Relaxed structures: amorphous SiO2/HfO2 with an oxide layer of 75% Dy and 25% P

Each slab has the added oxide between SiO2 below and HfO2 above. Learned potentials melted, quenched and relaxed it. DFT then relaxed only its middle, for up to 12 steps.

A slab (Dy6Hf24O110P2Si24), relaxed in r2SCAN:
166
Lattice="10.5 0 0 0 10.5 0 0 0 29" pbc="T T F"
O 4.976 3.59 5.14
O 7.311 4.863 5.191
O 5.118 6.359 5.2
O 5.819 0.955 5.341
O 6.064 8.851 5.252
O 8.697 2.614 5.446
O 8.28 0.032 5.473
O 0.345 1.408 5.519
O 3.318 1.573 5.618
Si 5.746 4.946 5.656
Si 4.845 2.131 5.892
O 9.864 5.05 5.949
Si 5.002 7.804 5.93
O 3.46 8.271 5.855
Si 6.719 10.214 5.877
Si 9.296 1.217 6.022
Si 8.514 4.124 6.004
Si 1.825 1.175 6.196
O 1.703 10.051 6.202
O 1.164 7.209 6.407
Si 2.095 8.552 6.682
Si 0.31 5.913 6.981
O 5.679 4.941 7.289
O 5.481 2.404 7.402
O 1.847 2.175 7.484
O 7.958 3.794 7.5
O 5.318 7.782 7.53
O 6.62 9.999 7.514
O 9.252 0.925 7.652
O 1.253 4.799 7.713
Si 6.4 3.652 7.973
O 9.771 6.56 8.006
O 2.117 8.838 8.28
Si 1.799 3.466 8.463
Si 5.643 9.071 8.463
O 8.858 8.914 8.681
O 4.357 10.012 8.781
Si 8.922 0.035 8.979
O 3.271 3.72 9.15
Si 9.412 7.495 9.227
Si 2.934 9.6 9.421
O 6.381 3.734 9.585
O 7.568 0.582 9.756
O 6.312 8.515 9.78
O 1.111 3.181 9.927
O 8.284 6.696 10.04
O 10.079 0.264 10.088
O 0.232 7.63 10.158
Si 2.614 3.386 10.669
O 2.416 9.971 10.804
Si 6.454 3.811 11.201
Si 7.164 0.765 11.316
Si 5.939 8.474 11.348
O 3.282 2.179 11.434
O 4.354 8.064 11.361
O 2.668 4.715 11.62
Si 8.102 6.344 11.604
Si 10.084 0.187 11.723
O 6.624 2.247 11.69
O 7.685 4.779 11.704
Si 0.209 7.704 11.778
O 6.171 10.049 11.816
O 5.19 4.467 11.925
O 6.903 7.384 12.077
O 8.531 0.66 12.219
O 10.104 9.13 12.188
O 9.568 6.623 12.314
O 1.719 7.502 12.324
O 0.609 1.042 12.504
Si 3.301 7.824 12.649
Si 3.833 4.85 12.742
Dy 2.725 0.729 12.916
O 3.89 6.431 13.264
O 0.66 4.388 13.636
O 3.532 9.063 13.606
O 3.722 4.189 14.179
O 4.293 0.917 14.432
O 7.471 9.291 14.434
Dy 8.329 1.155 14.544
O 1.888 2.205 14.514
P 0.749 3.225 14.619
O 9.865 2.59 14.783
O 9.265 7.607 15.108
Dy 0.269 6.049 15.189
Dy 5.32 9.605 15.168
O 9.572 10.131 15.335
P 8.61 8.93 15.428
Dy 4.084 2.574 15.659
Dy 4.215 5.921 15.749
O 6.62 0.836 15.816
O 1.921 7.199 15.792
O 1.059 4.036 15.939
O 5.614 7.531 15.862
O 5.638 4.189 15.989
O 8.04 8.898 16.891
O 2.652 2.298 17.513
O 2.792 5.485 17.514
O 7.792 5.843 17.499
O 0.14 5.933 17.533
O 2.741 9.497 17.52
O 7.823 2.495 17.574
O 5.497 9.519 17.576
O 5.233 2.289 17.673
Hf 1.52 7.707 17.723
O 0.242 9.349 17.683
Hf 6.613 0.798 17.827
O 0.153 2.261 17.79
Hf 6.579 4.162 17.801
O 5.281 5.915 17.806
Hf 6.551 7.526 17.752
Hf 1.378 4.022 17.987
Hf 1.426 0.58 18.069
O 8.197 0.456 19.054
Hf 9.187 2.401 19.138
Hf 9.217 5.894 19.077
Hf 4.094 9.375 19.118
Hf 3.963 2.33 19.237
Hf 3.918 5.754 19.231
O 2.918 7.571 19.178
O 8.115 7.692 19.212
Hf 9.371 9.27 19.173
O 8.127 4.17 19.375
O 2.846 0.598 19.486
O 2.786 4.002 19.523
O 5.403 0.626 19.614
O 5.364 4.064 19.568
O 0.104 4.159 19.575
O 0.175 7.578 19.582
O 5.423 7.724 19.565
O 0.167 0.537 19.664
O 4.247 2.355 21.28
O 9.498 2.351 21.279
O 4.249 5.848 21.275
O 9.497 5.853 21.275
O 4.247 9.364 21.272
O 9.495 9.363 21.271
O 6.773 2.35 21.469
O 1.522 2.353 21.478
O 6.771 5.846 21.476
O 1.519 5.85 21.472
O 6.769 9.35 21.472
O 1.52 9.355 21.468
Hf 0.404 0.603 21.763
Hf 5.654 0.6 21.761
Hf 0.406 4.1 21.767
Hf 5.654 4.097 21.766
Hf 0.407 7.603 21.759
Hf 5.66 7.598 21.762
Hf 8.237 2.347 22.861
Hf 2.99 2.352 22.866
Hf 8.242 5.847 22.86
Hf 2.992 5.85 22.857
Hf 2.991 9.355 22.856
Hf 8.242 9.352 22.857
O 4.28 0.603 23.234
O 9.529 0.6 23.236
O 4.282 4.102 23.238
O 9.53 4.102 23.235
O 4.284 7.604 23.227
O 9.534 7.604 23.228
O 1.838 0.6 23.29
O 7.087 0.6 23.287
O 1.841 4.104 23.292
O 7.09 4.096 23.291
O 1.845 7.603 23.28
O 7.095 7.598 23.287

A slab (Dy6Hf24O110P2Si24), relaxed in r2SCAN:
166
Lattice="10.5 0 0 0 10.5 0 0 0 31" pbc="T T F"
O 4.485 0.013 5.468
O 4.401 7.62 5.53
O 4.502 2.638 6.014
O 2.312 8.982 6.108
Si 3.951 9.093 6.067
O 3.802 5.15 6.21
Si 5.057 1.201 6.465
O 6.688 1.162 6.63
O 2.048 3.235 6.842
Si 4.222 6.594 6.811
Si 3.596 3.694 6.858
O 0.42 6.954 7.245
Si 1.615 8.083 7.317
O 8.996 0.065 7.517
O 10.227 4.294 7.467
O 4.698 9.013 7.53
O 5.656 6.439 7.554
O 8.428 6.353 7.743
O 2.917 7.122 7.726
Si 7.608 0.792 7.946
Si 0.862 3.185 7.942
O 4.47 0.941 7.982
Si 9.959 5.845 7.984
O 0.477 1.61 8.125
O 0.916 9.347 8.118
Si 10.395 0.1 8.379
O 4.059 3.789 8.406
Si 6.963 6.134 8.446
O 6.933 4.547 8.736
Si 5.059 10.08 8.678
O 8.03 2.126 8.817
O 6.671 10.283 8.845
O 1.39 3.783 9.369
Si 7.211 3.241 9.631
O 10.287 5.85 9.578
O 6.697 7.148 9.694
Si 4.27 3.149 9.907
O 9.883 10.465 9.894
O 5.783 2.586 9.996
O 4.75 9.284 10.037
Si 1.092 5.138 10.229
O 2.29 6.231 10.256
O 3.386 1.892 10.543
Si 5.785 8.12 10.678
O 8.054 3.536 10.979
O 4.159 4.309 11.05
O 4.646 7.178 11.386
Si 3.042 6.974 11.49
Dy 8.674 9.88 11.506
O 0.86 4.677 11.739
O 2.335 8.429 11.667
O 6.805 8.798 11.669
Si 3.355 1.543 12.141
O 7.871 1.196 12.411
Si 8.29 2.746 12.376
O 2.119 0.524 12.63
Si 3.767 4.474 12.632
O 10.459 9.472 12.585
O 2.961 5.905 12.748
Si 1.527 9.412 12.687
O 4.687 1.06 12.836
O 9.867 2.909 12.79
O 2.933 3.01 12.905
Si 10.464 4.448 13.049
O 9.33 5.588 13.016
O 7.377 3.348 13.558
O 4.976 4.586 13.659
O 7.339 6.937 14.078
O 1.922 8.737 14.123
Dy 6.274 1.427 14.193
Si 8.822 6.394 14.346
Dy 1.287 2.161 14.442
O 6.972 9.724 14.428
O 0.683 4.23 14.462
O 10.075 7.348 14.774
Dy 5.456 7.891 14.894
Hf 6.514 4.652 14.964
Si 1.06 7.891 15.228
O 8.556 5.248 15.515
O 0.119 0.897 15.613
O 1.878 6.653 15.796
O 6.074 2.984 15.85
P 7.535 9.819 15.863
O 5.785 6.149 16.024
O 8.98 9.389 16.067
O 7.46 0.813 16.191
O 2.528 2.633 16.175
O 0.922 8.967 16.448
O 4.85 0.599 16.621
O 6.634 8.843 16.634
Si 10.368 10.188 16.618
O 3.999 8.181 16.705
Dy 10.057 5.08 17.207
P 2.288 3.199 17.548
O 1.846 4.659 17.518
Hf 6.207 1.813 17.638
Hf 2.67 6.776 17.666
Dy 6.418 6.96 18.012
Hf 4.213 9.799 17.999
O 10.242 0.041 18.158
O 4.283 5.809 18.291
O 1.236 2.404 18.361
O 9.225 3.417 18.399
O 8.426 5.975 18.398
O 0.52 6.788 18.36
O 3.554 3.062 18.49
O 6.383 3.689 18.485
O 7.758 1.099 18.761
O 2.67 0.216 18.945
O 8.019 8.523 19.048
O 2.883 8.158 19.137
O 5.417 0.599 19.151
O 5.404 8.562 19.251
Hf 9.598 1.534 19.355
Hf 9.564 7.404 19.63
Hf 4.869 4.42 19.724
Hf 7.992 4.375 19.816
O 6.262 6.015 20.011
Hf 7.023 9.966 20.008
Hf 2.449 2.003 20.088
Hf 2.188 9.381 20.473
O 9.411 5.716 20.765
O 0.416 8.643 20.772
O 8.779 0.08 20.871
O 0.713 1.137 20.897
O 9.007 2.908 20.851
O 1.402 3.661 20.919
O 3.744 5.689 20.946
O 6.37 3.69 21.023
Hf 4.98 7.381 20.979
O 3.92 3.027 21.139
O 3.171 0.524 21.407
O 6.326 8.864 21.612
O 8.852 7.943 21.815
O 3.237 8.297 21.916
Hf 10.419 2.835 22.252
Hf 2.696 4.571 22.313
Hf 9.865 9.774 22.504
Hf 5.445 2.689 22.609
Hf 10.029 6.37 22.678
O 5.831 6.638 22.666
O 6.143 0.722 22.783
O 1.598 6.092 22.928
Hf 2.502 1.001 23.163
O 9.692 4.426 23.209
Hf 7.364 8.044 23.244
O 9.65 1.258 23.305
O 1.75 2.929 23.335
O 4.384 4.553 23.437
O 7.172 3.133 23.501
O 1.216 10.056 23.466
O 0.13 7.967 23.714
Hf 2.221 8.125 23.718
O 8.306 9.724 23.861
O 4.218 1.744 23.987
O 8.428 6.466 23.95
Hf 7.94 1.382 24.421
O 3.338 9.858 24.418
Hf 5.258 10.309 24.4
Hf 5.025 6.266 24.46
Hf 8.064 4.509 24.635
O 5.823 8.337 24.57
O 3.271 6.998 24.962
O 6.41 5.268 25.434
O 8.662 2.853 25.54
O 6.498 0.69 25.59

A slab (Dy6Hf24O110P2Si24), relaxed in r2SCAN:
166
Lattice="10.5 0 0 0 10.5 0 0 0 30" pbc="T T F"
O 0.985 2.749 5.421
O 1.237 5.369 5.547
O 4.037 5.784 5.618
O 2.121 0.061 5.795
O 10.129 0.573 5.795
O 2.299 7.861 5.772
O 9.185 4.072 6.003
Si 1.067 1.28 6.13
Si 0.334 4.105 6.118
O 6.572 4.59 6.106
Si 2.515 6.272 6.095
O 8.583 8.67 6.1
O 7.373 2.01 6.183
O 6.233 7.219 6.166
Si 5.492 5.781 6.432
Si 7.741 3.559 6.634
O 6.373 9.893 6.639
Si 1.964 9.177 6.67
Si 9.562 9.841 6.708
Si 7.108 8.425 6.799
Si 7.122 0.737 7.198
O 0.416 9.106 7.22
O 8.574 0.166 7.725
O 1.441 1.63 7.699
O 0.587 4.054 7.718
O 2.531 6.176 7.713
O 5.068 5.57 7.993
O 2.905 9.26 7.996
O 7.752 3.458 8.29
O 3.155 3.699 8.263
Si 1.657 3.068 8.435
O 7.347 8.009 8.358
O 6.284 1.317 8.454
Si 3.575 5.255 8.547
O 4.945 8.265 9.177
Si 6.955 2.52 9.369
Si 3.536 8.985 9.412
Si 6.45 8.072 9.703
O 1.392 2.753 9.992
O 6.081 3.683 10.134
O 3.487 5.606 10.128
O 3.854 10.398 10.135
O 2.561 8.065 10.298
O 6.49 6.612 10.394
O 7.648 1.576 10.511
O 6.888 9.35 10.637
Si 6.532 5.076 10.941
O 8.136 4.926 11.212
Si 3.114 6.811 11.203
Si 7.165 0.279 11.419
Si 1.727 2.172 11.456
Si 4.092 0.474 11.595
O 3.418 1.987 11.617
O 1.194 0.632 11.719
O 5.64 0.807 11.962
O 1.852 6.297 12.102
O 4.277 7.337 12.136
O 9.81 6.883 12.187
O 5.603 4.961 12.251
Si 8.798 5.662 12.502
O 8.145 0.11 12.645
O 1.282 3.119 12.6
O 3.35 10.12 12.755
O 0.997 8.736 12.871
Si 1.726 10.165 12.934
Si 0.739 7.13 12.951
Dy 4.893 3.179 13.082
O 9.505 4.542 13.41
O 7.617 6.101 13.53
Dy 5.628 7.09 13.774
O 3.394 4.053 14.348
O 1.328 0.289 14.376
Dy 1.021 4.167 14.386
Dy 9.227 0.408 14.453
O 0.753 6.56 14.46
O 6.358 3.365 14.638
O 5.85 9.073 14.582
O 9.22 2.433 14.8
Hf 8.115 4.448 14.992
O 4.673 6.115 15.401
O 4.929 0.966 15.623
Si 3.779 4.859 15.729
Si 5.892 10.127 15.761
O 7.43 0.409 15.904
O 1.406 2.723 16.109
O 9.937 4.564 16.059
O 7.697 6.202 16.062
Hf 1.767 0.794 16.358
O 2.318 5.189 16.441
O 10.35 0.578 16.544
Hf 5.925 2.512 16.571
Hf 9.656 2.603 16.834
O 7.722 3.412 16.779
O 4.361 3.759 16.825
Dy 0.422 6.396 16.776
O 8.297 8.427 17.01
O 2.725 9.65 17.175
O 5.865 9.517 17.276
P 7.815 6.997 17.361
O 0.684 8.344 17.63
Hf 7.837 10.255 17.924
Hf 2.107 3.758 18.053
O 9.029 6.394 18.148
O 6.576 6.925 18.204
P 1.977 8.814 18.24
O 6.163 1.499 18.312
O 8.734 1.563 18.327
O 2.512 1.679 18.285
O 0.249 3.074 18.47
O 2.906 7.613 18.605
O 0.964 5.52 18.782
Dy 5.104 8.273 19.121
O 9.429 9.778 19.271
O 1.722 9.649 19.495
O 3.171 4.388 19.56
O 6.904 9.679 19.74
O 4.333 10.172 19.901
Hf 9.557 2.388 20.002
Hf 9.63 6.04 20.108
Hf 2.636 0.855 20.157
Hf 5.839 0.992 20.202
O 8.991 4.219 20.196
Hf 2.578 6.12 20.242
O 8.265 7.462 20.736
O 7.866 1.42 20.815
O 0.838 1.768 20.781
O 4.235 1.997 20.804
O 0.786 6.968 20.847
O 4.241 7.07 20.762
Hf 8.599 9.499 20.868
O 2.559 0.476 22.428
O 6.068 0.48 22.426
O 9.569 0.479 22.422
O 2.557 5.728 22.43
O 6.066 5.733 22.426
O 9.563 5.732 22.433
O 2.562 3 22.628
O 6.064 3.004 22.619
O 9.562 3.007 22.62
O 2.571 8.253 22.625
O 6.071 8.256 22.617
O 9.574 8.254 22.625
Hf 0.81 1.886 22.911
Hf 4.314 1.889 22.914
Hf 7.816 1.888 22.907
Hf 0.82 7.137 22.919
Hf 4.32 7.139 22.912
Hf 7.82 7.139 22.913
Hf 2.562 4.471 24.014
Hf 6.065 4.473 24.008
Hf 9.563 4.472 24.013
Hf 2.572 9.722 24.014
Hf 6.073 9.721 24.009
Hf 9.573 9.725 24.009
O 0.815 0.511 24.383
O 4.317 0.513 24.382
O 7.825 0.513 24.377
O 0.808 3.32 24.44
O 4.316 3.324 24.439
O 7.812 3.322 24.436
O 0.814 5.761 24.39
O 4.313 5.763 24.38
O 7.811 5.765 24.386
O 0.825 8.569 24.446
O 4.327 8.572 24.44
O 7.82 8.572 24.438

A slab (Dy6Hf24O110P2Si24), relaxed in r2SCAN:
166
Lattice="10.5 0 0 0 10.5 0 0 0 29" pbc="T T F"
O 5.09 1.649 5.121
O 2.459 2.173 5.136
O 3.092 10.142 5.103
O 7.808 2.2 5.385
O 2.63 7.328 5.41
Si 3.602 1.123 5.606
O 6.095 4.151 5.647
O 10.441 2.784 5.7
Si 6.279 2.517 5.837
O 2.141 4.635 5.794
O 9.418 0.23 5.864
O 0.182 6.115 5.856
Si 1.507 3.139 6.033
Si 3.26 8.761 5.953
Si 9.194 1.832 6.162
Si 1.749 6.162 6.186
O 4.846 8.746 6.177
O 8.343 5.433 6.293
O 9.32 8.074 6.42
Si 6.777 5.261 6.637
O 6.265 6.781 6.593
O 7.219 9.412 6.715
Si 9.443 6.507 6.792
Si 8.832 9.543 6.816
Si 6.088 8.315 7.083
O 3.617 1.126 7.237
O 6.202 2.205 7.436
O 2.619 8.9 7.431
O 1.699 2.822 7.628
O 8.988 1.961 7.787
O 1.749 6.509 7.793
O 6.53 4.688 8.137
Si 3.077 2.262 8.264
O 9.324 9.931 8.315
O 4.138 3.494 8.364
O 9.465 6.393 8.423
Si 5.746 3.326 8.514
Si 2.61 7.685 8.506
O 5.972 8.357 8.716
O 3.969 6.852 8.819
Si 9.354 0.9 8.962
O 0.334 1.062 9.538
O 2.761 1.868 9.778
Si 5.137 7.431 9.808
O 1.926 7.985 9.91
O 5.994 2.746 9.986
Si 9.62 6.768 9.999
O 8.316 1.023 10.186
O 6.059 6.172 10.239
Si 1.277 2.025 10.415
O 9.406 8.288 10.464
O 0.581 3.408 10.754
O 8.526 5.889 10.846
O 0.433 6.196 10.854
O 4.541 8.177 11.126
Si 1.936 6.9 11.168
Si 6.998 5.637 11.439
O 2.982 5.754 11.474
Si 6.2 2.869 11.578
O 7.396 4.006 11.659
Si 8.161 0.777 11.775
O 1.581 1.28 11.836
Dy 9.854 4.433 12.117
Si 9.315 8.698 12.062
O 6.817 1.52 12.224
O 8.049 9.722 12.166
O 4.884 3.217 12.402
O 2.088 7.961 12.403
O 0.094 9.65 12.426
O 9.482 1.493 12.506
Si 3.696 8.53 12.565
Si 0.406 0.675 12.781
O 6.353 6.015 12.808
O 3.723 10.096 12.776
O 9.328 7.413 12.986
Dy 3.478 1.632 13.35
Dy 4.277 5.387 13.264
O 4.147 7.612 13.818
O 2.784 3.714 13.938
O 0.059 4.86 14.073
O 1.114 1.007 14.173
Dy 0.168 7.335 14.698
O 4.479 1.183 15.233
Hf 1.567 4.288 15.269
O 2.013 6.238 15.363
O 9.989 9.424 15.399
O 4.842 5.484 15.525
Hf 0.152 0.9 15.976
O 9.02 1.837 15.951
Dy 3.637 7.642 16.137
O 5.298 9.366 16.122
P 4.349 0.09 16.267
O 2.954 9.975 16.316
O 1.275 2.57 16.5
O 5.775 3.328 16.685
P 4.813 4.498 16.697
O 9.874 7.013 16.659
O 3.289 4.066 16.788
Hf 9.048 8.939 17.163
Dy 7.587 1.976 17.549
O 7.563 10.276 17.511
O 4.921 0.683 17.672
O 10.479 10.412 17.725
O 1.945 7.738 17.797
O 7.361 7.748 17.892
O 5.07 5.273 17.996
O 0.517 4.492 18.215
O 4.486 7.744 18.168
Hf 2.158 3.133 18.33
Hf 5.918 9.178 18.291
Hf 0.373 6.596 18.447
O 2.378 1.164 18.736
O 7.752 3.901 18.785
O 9.723 8.285 18.969
O 9.322 1.874 19.076
O 3.894 3.213 19.336
Hf 0.497 0.648 19.492
Hf 5.867 4.21 19.492
Hf 2.939 8.038 19.502
Hf 9.64 3.836 19.626
Hf 4.321 1.162 19.7
O 9.367 5.863 19.709
Hf 8.036 7.432 19.746
O 4.261 9.686 19.694
O 6.148 2.18 19.919
O 1.776 6.329 19.966
O 0.997 2.66 20.055
O 6.613 5.979 20.139
O 6.917 9.187 20.061
O 1.493 9.45 20.084
O 5.188 0.708 21.689
O 10.439 0.714 21.677
O 5.184 4.203 21.691
O 10.434 4.209 21.677
O 5.185 7.699 21.69
O 10.436 7.711 21.679
O 2.468 0.708 21.872
O 7.716 0.706 21.882
O 2.464 4.212 21.875
O 7.711 4.204 21.89
O 2.465 7.711 21.875
O 7.714 7.706 21.885
Hf 1.35 2.459 22.156
Hf 6.599 2.454 22.177
Hf 1.349 5.96 22.158
Hf 6.599 5.955 22.177
Hf 1.35 9.46 22.159
Hf 6.603 9.456 22.172
Hf 3.934 0.707 23.269
Hf 9.191 0.707 23.267
Hf 3.932 4.208 23.271
Hf 9.191 4.205 23.269
Hf 3.933 7.707 23.271
Hf 9.189 7.707 23.268
O 5.229 2.454 23.649
O 10.487 2.46 23.634
O 5.23 5.952 23.649
O 10.485 5.958 23.635
O 5.229 9.456 23.64
O 10.485 9.462 23.633
O 2.787 2.459 23.685
O 8.044 2.454 23.702
O 2.787 5.961 23.69
O 8.045 5.958 23.699
O 2.786 9.459 23.693
O 8.043 9.458 23.699

A slab (Dy6Hf24O110P2Si24), relaxed in r2SCAN:
166
Lattice="10.5 0 0 0 10.5 0 0 0 30" pbc="T T F"
O 4.387 8.602 5.495
O 2.157 7.042 5.635
O 7.006 9.18 5.66
O 1.742 9.541 5.713
O 4.971 0.527 5.905
O 9.665 8.575 5.922
Si 2.89 8.423 6.07
Si 5.517 9.542 6.211
O 5.868 2.868 6.349
O 10.315 5.756 6.314
O 10.125 0.453 6.442
O 2.182 4.626 6.374
O 7.888 6.806 6.418
O 8.047 4.34 6.519
Si 8.16 8.385 6.493
Si 0.329 9.527 6.532
Si 1.388 6 6.612
O 3.144 2.26 6.657
Si 4.702 1.822 6.816
O 0.4 2.81 6.833
Si 8.85 5.644 6.983
Si 1.938 3.24 7.137
Si 7.188 3.207 7.241
Si 9.874 1.693 7.414
O 8.286 2.009 7.397
O 3.113 8.473 7.687
O 5.635 9.435 7.825
O 1.496 6.551 8.143
O 8.072 8.752 8.088
O 0.643 9.047 8.07
O 4.987 1.571 8.409
O 8.966 5.626 8.607
Si 1.843 8.073 8.611
O 1.97 3.516 8.722
O 6.578 3.609 8.711
O 10.328 1.296 8.899
Si 6.776 9.222 8.952
Si 5.484 2.686 9.495
O 7.22 0.086 9.668
O 4.194 3.519 9.979
Si 2.655 3.107 10.109
O 6.247 8.215 10.083
O 2.088 8.365 10.137
Si 9.093 5.336 10.204
Si 0.607 1.151 10.307
O 2.213 1.529 10.276
O 8.731 3.793 10.619
O 0.141 5.645 10.682
O 5.954 1.974 10.845
O 8.085 6.261 11.047
O 0.276 10.24 11.008
Si 6.923 0.726 11.127
O 0.125 2.29 11.38
O 2.109 3.952 11.4
O 8.319 1.297 11.649
Si 2.682 8.086 11.6
Si 5.802 8.543 11.609
O 4.207 8.466 11.663
Si 9.083 2.703 11.772
Si 1.315 5.349 11.763
O 2.419 6.522 11.848
O 6.266 10.048 12.023
Si 7.266 6.088 12.468
O 6.414 4.752 12.638
O 6.404 7.47 12.62
Si 0.399 9.769 12.564
O 1.886 9.001 12.688
O 9.846 8.729 13.13
O 9.217 3.153 13.3
O 0.769 5.111 13.251
O 0.672 0.532 13.556
Dy 1.141 2.823 13.579
O 6.463 1.925 13.722
O 8.319 5.988 13.695
O 3.107 1.656 13.917
Dy 10.109 6.909 14.243
Dy 7.31 3.807 14.346
O 4.172 9.62 14.345
Hf 5.011 1.255 14.739
Hf 2.318 10.47 14.836
O 1.433 8.505 15.618
O 1.167 3.274 15.681
O 6.288 7.044 15.676
Hf 5.058 8.477 15.73
O 5.426 3.061 15.864
O 3.499 7.143 15.887
O 6.211 10.264 15.883
O 1.209 6.099 16.044
O 8.796 4.61 16.119
O 9.328 7.594 16.137
O 0.966 0.511 16.265
O 3.573 0.728 16.276
P 2.082 7.322 16.374
Dy 9.845 9.632 16.638
Hf 0.108 4.485 16.772
Dy 7.725 6.425 17.069
Dy 2.214 1.912 17.471
Si 5.37 3.24 17.489
O 8.458 0.669 17.579
O 4.723 8.975 17.808
Hf 6.236 10.401 17.829
O 2.134 7.521 17.912
O 6.435 4.387 17.978
O 7.479 8.593 18.023
O 5.588 1.717 18.054
O 3.874 3.629 18.131
O 0.564 3.267 18.292
O 0.227 9.178 18.545
O 10.214 5.75 18.581
P 8.407 1.143 19.066
O 7.88 2.538 19.061
O 2.224 0.731 19.288
O 4.407 6.321 19.379
Hf 0.599 7.332 19.431
O 7.557 6.31 19.487
Hf 3.933 8.139 19.48
O 7.384 0.132 19.66
O 9.735 1.031 19.805
Hf 7.358 4.339 19.913
Hf 7.549 8.247 19.937
Hf 0.53 4.274 20.017
Hf 3.791 4.551 20.014
O 1.855 5.844 20.073
Hf 0.828 10.32 20.091
O 2.092 8.561 20.438
O 5.584 3.696 20.544
O 9.482 8.235 20.536
O 5.62 8.537 20.482
O 2.236 3.331 20.557
O 9.205 3.835 20.635
O 0.463 4.645 22.201
O 3.964 4.646 22.203
O 7.465 4.642 22.202
O 0.471 9.896 22.197
O 3.97 9.891 22.198
O 7.465 9.894 22.2
O 0.464 2.119 22.395
O 3.967 2.117 22.388
O 7.462 2.117 22.393
O 0.461 7.368 22.396
O 3.964 7.366 22.398
O 7.469 7.364 22.39
Hf 2.215 3.235 22.681
Hf 5.713 3.236 22.683
Hf 9.213 3.234 22.683
Hf 2.214 8.482 22.681
Hf 5.717 8.482 22.682
Hf 9.214 8.484 22.681
Hf 0.466 0.647 23.781
Hf 3.967 0.647 23.779
Hf 7.463 0.649 23.784
Hf 0.46 5.897 23.786
Hf 3.961 5.896 23.788
Hf 7.465 5.898 23.785
O 9.218 9.857 24.149
O 2.218 1.793 24.204
O 5.712 1.798 24.211
O 9.212 1.797 24.21
O 2.212 4.601 24.157
O 5.711 4.604 24.158
O 9.212 4.604 24.157
O 2.208 7.043 24.21
O 5.717 7.045 24.209
O 9.21 7.049 24.216
O 2.219 9.851 24.152
O 5.718 9.854 24.154
